Relaxed point defects in SiTeS (P21/c)

Each is one defect in a periodic cell, named by the atoms that it adds and removes. Nearby atoms may have rearranged, and its site needn't be the most stable one. Unless it was free, the lattice is the bulk crystal's, which may come from another functional.

One Si vacancy (S24Si23Te24), relaxed in r2SCAN+rVV10:
71
Lattice="-12.6608 0 -5.1066 9.6258 7.6883 -6.8909 6.5908 0 -18.8884" pbc="T T T"
Si 8.132 6.678 -25.885
Si 0.671 6.657 -25.316
Te 6.836 4.643 -25.215
S 10.134 6.749 -25.117
Te -0.727 4.679 -24.689
S 2.648 6.566 -24.5
Si 7.013 4.755 -22.702
Te 13.248 6.876 -22.705
Te -5.398 1.136 -22.314
Si -0.448 4.778 -22.182
Te 5.699 6.806 -22.157
S 6.309 2.88 -21.915
S 9.001 4.698 -21.874
S -1.096 2.873 -21.431
S 1.558 4.757 -21.432
Te 2.307 0.873 -21.248
Si 8.305 2.802 -21.135
Si 0.909 2.863 -20.656
Si 5.889 6.765 -19.642
Te 4.467 4.798 -19.037
S 7.895 6.767 -18.882
S 5.356 0.854 -18.653
Te 8.55 3.208 -18.61
Te -2.9 4.809 -18.385
S -2.197 0.885 -18.272
S 0.5 6.787 -18.26
Te 1.103 2.986 -18.155
Si -0.193 0.954 -17.495
Si -7.52 0.864 -17.017
Si 4.676 4.909 -16.54
Te 10.912 6.816 -16.437
Si -2.621 4.868 -15.874
S 3.961 3.021 -15.781
S 6.696 4.836 -15.808
Te 3.428 6.929 -15.806
Si 6.047 2.836 -15.371
S -0.587 4.755 -15.194
S -3.304 2.97 -15.124
Te 0.039 0.887 -14.989
Te -7.195 0.981 -14.515
Si -1.295 2.912 -14.366
Si 11.156 6.772 -13.921
Si 3.725 6.721 -13.305
Te 6.673 2.583 -12.923
Te 2.397 4.694 -12.693
Si -3.432 6.705 -12.663
S 3.107 0.898 -12.577
S 5.739 6.717 -12.561
Te -5.002 4.788 -12.096
S -1.484 6.573 -12.108
S -4.376 0.969 -11.978
Te -1.052 3.002 -11.852
Si -2.362 0.983 -11.221
Si -9.778 0.992 -10.586
Si 2.617 4.789 -10.186
Te 8.725 6.871 -10.056
Si -4.735 4.814 -9.614
Te 1.229 6.754 -9.493
S 2.005 2.881 -9.413
S 4.631 4.812 -9.443
S -5.441 2.961 -8.79
S -2.734 4.772 -8.823
Te -2.121 0.877 -8.71
Si 4.023 2.9 -8.684
Te -9.591 0.825 -8.054
Si -3.431 2.901 -8.038
S 0.887 0.985 -6.27
Te 4.3 2.941 -6.166
S -6.548 0.909 -5.6
Te -3.186 2.928 -5.525
Si -4.526 0.919 -4.876

Mn in place of one Si atom (MnS16Si15Te16, charge +3, atomic moments summing to 3.8 μB), loosely relaxed in r2SCAN+rVV10:
48
Lattice="5.2319 -7.6883 5.7014 5.2319 7.6883 5.7014 -4.3938 0 12.5922" pbc="T T T"
Te 0.351 0.503 3.629
Te 3.84 -3.227 5.639
Te 3.139 4.653 5.574
S 3.861 0.865 5.672
Mn 5.467 -6.759 6.579
S -0.833 -0.916 6.806
Si -1.608 1.012 7.402
Si 3.931 4.707 7.929
Si 3.616 -2.927 8.267
Te 2.371 -0.819 8.66
S 5.923 4.536 8.682
S 3.029 3.017 8.843
Te 6.142 0.657 8.893
S 2.718 -4.718 9.023
S 5.559 -3.131 9.142
Si 5.032 2.801 9.619
Te -1.65 0.915 9.935
Si 4.617 -4.856 10.016
S 8.866 0.883 10.953
Si 2.508 -0.928 11.211
Si 2.558 6.733 11.448
Te 1.008 -2.856 11.743
Te 1.164 4.697 11.657
S 1.87 1.007 11.862
S 4.509 -0.914 11.988
Te 5.218 3.017 12.092
Te 4.937 -4.64 12.483
S -3.385 -1.069 12.72
Si 3.845 1.002 12.712
Si 1.088 -2.814 14.241
Si 1.285 4.739 14.207
Te 8.276 -0.621 14.549
Te -0.233 -0.795 14.936
S 0.583 2.84 14.906
S 0.315 -4.695 14.978
S 3.263 4.701 15.019
S 3.026 -2.863 15.165
Te 3.989 0.833 15.205
Si 2.563 2.814 15.761
Si 2.225 -4.696 15.921
Si 0.333 -0.834 17.353
S 7.006 0.954 17.698
S 2.327 -0.73 18.063
Te 2.695 3.106 18.263
Te 2.054 -4.254 18.512
Si 1.515 1.037 18.994
Te 5.135 -0.975 20.516
Si 5.263 -1.028 23.027

Mn in place of one Si atom (MnS16Si15Te16, charge +1, atomic moments summing to 2.3 μB), loosely relaxed in r2SCAN+rVV10:
48
Lattice="5.2319 -7.6883 5.7014 5.2319 7.6883 5.7014 -4.3938 0 12.5922" pbc="T T T"
Te 0.779 0.811 3.267
Te 3.294 -3.027 5.548
Te 3.229 4.671 5.589
S 3.871 0.921 5.683
S -0.861 -0.934 6.307
Si 5.876 0.979 6.472
Si -1.522 0.951 7.094
Si 3.479 -2.887 8.061
Si 3.508 4.809 8.086
Te 2.183 -0.849 8.712
S 5.488 -2.953 8.843
S 2.764 -4.745 8.885
S 2.812 2.946 8.889
S 5.505 4.78 8.862
Te 6.119 0.852 8.989
Te -1.324 0.834 9.617
Si 4.75 -4.787 9.653
Si 4.82 2.898 9.651
Si 2.39 -0.963 11.232
S 9.087 0.88 11.349
Te 1.05 -2.988 11.849
Te 1.013 4.747 11.85
S 4.379 -0.944 12.035
S 1.724 0.939 11.972
Te 5.075 -4.729 12.159
Te 5.034 2.983 12.157
S -3.09 -1.037 12.543
Si 3.71 0.956 12.784
Mn -3.702 0.948 13.298
Si 1.263 -2.891 14.36
Te 7.469 -0.783 14.396
Si 1.274 4.812 14.365
Te -0.059 -0.866 15.011
S 3.27 -2.924 15.128
S 0.591 2.929 15.137
S 3.271 4.781 15.135
S 0.594 -4.777 15.158
Te 3.921 0.858 15.301
Si 2.593 -4.801 15.919
Si 2.595 2.895 15.918
Si 7.604 -0.933 16.924
Si 0.18 -0.961 17.519
S 6.955 0.961 17.697
S 2.17 -0.907 18.311
Te 2.809 3.002 18.43
Te 2.824 -4.632 18.458
Te 5.167 -0.856 20.689
Si 5.377 -1.007 23.198

Mn in place of one Si atom (MnS16Si15Te16, charge -1, atomic moments summing to 3.7 μB), loosely relaxed in r2SCAN+rVV10:
48
Lattice="5.2319 -7.6883 5.7014 5.2319 7.6883 5.7014 -4.3938 0 12.5922" pbc="T T T"
Mn 0.69 0.94 0.806
Te 1.132 0.929 3.415
Te 3.122 4.73 5.549
Te 3.23 -2.992 5.582
S 3.907 0.933 5.692
S -0.855 -0.886 6.342
Si 5.902 0.948 6.466
Si 3.463 4.791 8.037
Si 3.519 -2.926 8.098
Te 2.144 -0.92 8.725
S 2.791 2.91 8.838
S 5.466 4.75 8.816
S 2.909 -4.825 8.866
S 5.501 -2.886 8.891
Te 6.131 0.867 8.971
Te -1.371 0.884 9.64
Si 4.79 2.88 9.61
Si 4.922 -4.823 9.657
S 9.146 0.967 11.138
Si 2.374 -0.971 11.231
Te 1.011 -2.978 11.841
Te 1.052 4.73 11.806
S 4.369 -0.946 12.024
S 1.714 0.936 11.965
Te 5.034 2.984 12.13
Te 5.001 -4.659 12.195
S -3.174 -1.185 12.72
Si 3.684 -6.687 12.82
Si 3.706 0.958 12.763
Si 1.255 4.783 14.325
Si 1.246 -2.896 14.357
Te 7.449 -0.823 14.408
Te -0.076 -0.877 15.025
S 0.553 -4.756 15.148
S 3.24 -2.92 15.118
S 0.592 2.881 15.076
S 3.26 4.743 15.101
Te 3.931 0.856 15.272
Si 2.574 2.873 15.889
Si 2.533 -4.76 16.005
Si 7.628 -0.923 16.925
Si 0.169 -0.969 17.536
S 6.936 0.962 17.679
S 2.171 -0.948 18.312
Te 2.795 2.981 18.401
Te 2.774 -4.516 18.47
Te 5.186 -0.902 20.693
Si 5.411 -0.969 23.226

Mn in place of one Si atom (MnS16Si15Te16, charge -3, atomic moments summing to 4 μB), loosely relaxed in r2SCAN+rVV10:
48
Lattice="5.2319 -7.6883 5.7014 5.2319 7.6883 5.7014 -4.3938 0 12.5922" pbc="T T T"
Te 0.952 0.927 3.485
Si 4.504 -0.98 4.932
Te 3.292 -3.074 5.561
Te 3.205 4.622 5.551
S 3.83 0.923 5.679
S -0.803 -0.9 6.399
Si 5.839 0.98 6.427
Mn 5.865 -6.699 6.489
Si -1.514 1.004 7.123
Si 3.451 4.806 8.025
Si 3.44 -2.88 8.084
Te 2.074 -0.873 8.644
S 5.451 4.798 8.827
S 2.804 -4.762 8.889
S 5.421 -2.869 8.903
Te 6.126 0.9 8.935
S 2.786 2.931 8.854
Te -1.303 0.935 9.623
Si 4.794 2.915 9.606
Si 4.825 -4.805 9.675
Si 9.77 -0.959 10.657
Si 2.651 -1.183 11.172
S 8.886 0.804 11.32
Si 2.451 6.714 11.258
Te 1.035 4.716 11.806
Te 0.835 -2.978 11.895
S 1.896 0.741 11.929
S 4.704 -0.88 12.088
Te 5.021 3.042 12.108
Te 4.898 -4.581 12.202
S -3.12 -1.116 12.473
Si 3.844 0.914 12.761
Si 1.181 -2.922 14.342
Si 1.208 4.792 14.327
Te 7.451 -0.825 14.456
S 3.203 -2.838 15.048
Te -0.152 -0.898 15.026
S 0.617 2.875 15.116
S 3.233 4.786 15.059
S 0.616 -4.776 15.254
Te 3.991 0.909 15.289
Si 2.615 2.912 15.887
Si 2.639 -4.687 16.013
S 6.969 0.914 17.688
S 2.114 -0.926 18.299
Te 2.984 -4.537 18.42
Te 2.823 2.975 18.406
Te 5.089 -0.926 20.701

Mn in place of one Si atom (MnS16Si15Te16, charge -2, atomic moments summing to 4.4 μB), loosely relaxed in r2SCAN+rVV10:
48
Lattice="5.2319 -7.6883 5.7014 5.2319 7.6883 5.7014 -4.3938 0 12.5922" pbc="T T T"
Mn 0.667 0.967 0.808
Te 0.994 0.851 3.507
Te 3.292 -3.053 5.608
Te 3.205 4.637 5.55
S 3.874 0.918 5.69
S -0.845 -0.915 6.412
Si 5.884 0.952 6.434
Si -1.529 1.002 7.125
Si 3.485 4.786 8.021
Si 3.541 -2.944 8.124
Te 2.174 -0.912 8.72
S 2.809 2.912 8.848
S 5.491 4.751 8.812
S 2.876 -4.807 8.91
S 5.515 -2.932 8.917
Te 6.167 0.867 8.936
Te -1.353 0.898 9.625
Si 4.818 2.875 9.587
Si 4.902 -4.866 9.708
Si 2.37 -0.967 11.227
Si 2.433 6.74 11.232
S 8.925 0.815 11.319
Te 1.017 4.757 11.772
Te 0.983 -2.951 11.859
S 4.37 -0.935 12.015
S 1.712 0.943 11.959
Te 5.047 2.982 12.108
Te 4.959 -4.619 12.235
S -3.105 -1.146 12.483
Si 3.705 0.969 12.749
Si 1.193 4.809 14.301
Si 1.256 -2.867 14.379
Te 7.485 -0.826 14.418
Te -0.145 -0.885 15.023
S 3.216 4.765 15.046
S 3.268 -2.835 15.074
S 0.571 2.89 15.062
S 0.639 -4.73 15.208
Te 3.917 0.896 15.26
Si 2.549 2.911 15.873
Si 2.654 -4.69 16.018
Si 0.142 -0.981 17.532
S 6.966 0.949 17.657
S 2.151 -0.947 18.285
Te 2.961 -4.531 18.426
Te 2.767 3.007 18.39
Te 5.104 -0.902 20.697
Si 5.395 -0.958 23.246

Mn in place of one Si atom (MnS16Si15Te16, atomic moments summing to 3 μB), loosely relaxed in r2SCAN+rVV10:
48
Lattice="5.2319 -7.6883 5.7014 5.2319 7.6883 5.7014 -4.3938 0 12.5922" pbc="T T T"
Te 1.047 0.97 3.289
Te 3.28 -3.022 5.573
Te 3.2 4.612 5.568
S 3.877 0.93 5.693
S -0.843 -0.891 6.277
Si 5.881 0.97 6.468
Si -1.53 0.984 7.075
Si 3.492 -2.883 8.091
Si 3.472 4.807 8.07
Te 2.138 -0.873 8.726
S 2.847 -4.768 8.884
S 5.489 -2.869 8.872
S 2.807 2.933 8.883
S 5.47 4.801 8.854
Te 6.135 0.886 8.98
Si 4.856 -4.771 9.646
Te -1.317 0.839 9.595
Si 4.814 2.914 9.638
Si 2.38 -0.965 11.238
S 9.058 0.815 11.361
Te 1.051 4.725 11.832
Te 1.05 -2.992 11.876
S 4.373 -0.94 12.031
S 1.717 0.941 11.974
Te 5.042 -4.684 12.172
Te 5.047 2.986 12.153
S -3.139 -1.073 12.505
Si 3.709 0.962 12.772
Mn -3.723 0.915 13.297
Si 1.258 4.815 14.347
Si 1.268 -2.904 14.393
Te 7.4 -0.829 14.403
Te -0.076 -0.886 15.014
S 0.59 2.924 15.119
S 3.257 4.785 15.128
S 0.589 -4.787 15.173
S 3.261 -2.929 15.186
Te 3.928 0.873 15.285
Si 2.588 2.898 15.905
Si 2.586 -4.821 15.96
Si 7.617 -0.93 16.911
Si 0.162 -0.96 17.524
S 6.939 0.954 17.685
S 2.161 -0.917 18.299
Te 2.811 2.993 18.42
Te 2.831 -4.652 18.495
Te 5.118 -0.878 20.673
Si 5.341 -1.045 23.178

Mn in place of one Si atom (MnS16Si15Te16, charge +2, atomic moments summing to 4.3 μB), loosely relaxed in r2SCAN+rVV10:
48
Lattice="5.2319 -7.6883 5.7014 5.2319 7.6883 5.7014 -4.3938 0 12.5922" pbc="T T T"
Te 1.204 0.903 3.426
Te 3.9 -3.211 5.615
Te 3.551 4.451 5.607
S 3.836 0.751 5.739
S -0.888 -0.917 6.452
Si 5.825 0.97 6.535
Mn 5.549 -6.768 6.673
Si 3.648 4.805 8.151
Si 3.749 -2.894 8.271
Te 2.313 -0.898 8.648
S 3.072 -4.817 8.871
S 2.915 2.935 8.898
S 5.651 4.736 8.925
Te 6.194 0.81 8.991
S 5.706 -2.9 9.098
Te -1.57 0.854 9.714
Si 4.912 2.86 9.679
Si 5.038 -4.856 9.79
Si 2.447 -0.967 11.197
S 8.784 0.677 11.307
Te 1.038 -2.96 11.739
Te 1.035 4.718 11.753
S 1.769 0.955 11.868
S 4.4 -0.952 12.077
Te 5.102 2.967 12.172
Te 5.037 -4.696 12.308
S -3.129 -0.937 12.625
Si 3.722 0.971 12.768
Si 3.636 -6.701 12.854
Si 1.153 -2.862 14.236
Si 1.187 4.826 14.251
Te 7.592 -0.804 14.389
Te -0.119 -0.804 14.91
S 0.348 -4.731 14.968
S 0.441 2.932 14.973
S 3.104 -2.953 15.126
S 3.168 4.744 15.079
Te 3.827 0.861 15.293
Si 2.424 2.872 15.788
Si 2.294 -4.796 15.852
Si 7.64 -0.947 16.921
Si 0.391 -0.874 17.352
S 6.933 0.959 17.628
S 2.355 -0.719 18.174
Te 2.39 3.195 18.344
Te 2.062 -4.342 18.461
Te 5.11 -0.865 20.655
Si 5.424 -0.996 23.147

Mn in place of one Si atom (MnS16Si15Te16, charge +4, atomic moments summing to 3.1 μB), loosely relaxed in r2SCAN+rVV10:
48
Lattice="5.2319 -7.6883 5.7014 5.2319 7.6883 5.7014 -4.3938 0 12.5922" pbc="T T T"
Te 0.817 0.667 3.531
Te 3.627 4.482 5.54
Te 3.845 -3.19 5.658
S 3.803 0.8 5.723
S -0.941 -0.937 6.529
Si 5.808 1.004 6.513
Mn 5.618 -6.712 6.666
Si 3.789 4.765 8.097
Si 3.699 -2.886 8.304
Te 2.315 -0.867 8.669
S 2.987 2.928 8.827
S 2.938 -4.783 8.923
S 5.776 4.651 8.889
Te 6.186 0.729 8.953
S 5.661 -2.991 9.157
Te -1.867 0.789 9.73
Si 4.966 2.806 9.678
Si 4.863 -4.869 9.878
Si 2.424 -0.974 11.214
S 8.938 0.757 11.169
Si 2.41 6.707 11.191
Te 0.998 -2.967 11.74
Te 1.058 4.663 11.678
S 1.739 0.943 11.88
S 4.394 -0.951 12.058
Te 5.11 2.965 12.161
Te 4.955 -4.712 12.391
Si 3.712 0.97 12.746
Si 3.528 -6.717 12.84
S -3.038 -0.92 12.766
Si 1.081 -2.813 14.223
Si 1.377 4.777 14.155
Te 7.822 -0.759 14.36
Te -0.128 -0.724 14.939
S 0.212 -4.634 15.028
S 0.487 3.007 14.969
S 3.33 4.646 15.003
S 3.043 -2.952 15.117
Te 3.794 0.792 15.265
Si 2.478 2.843 15.796
Si 2.145 -4.709 15.905
Si 0.357 -0.849 17.374
S 6.866 0.926 17.549
Si 0.33 6.693 17.478
S 2.336 -0.688 18.163
Te 2.453 3.213 18.341
Te 2.051 -4.239 18.504
Te 5.552 -0.717 20.628
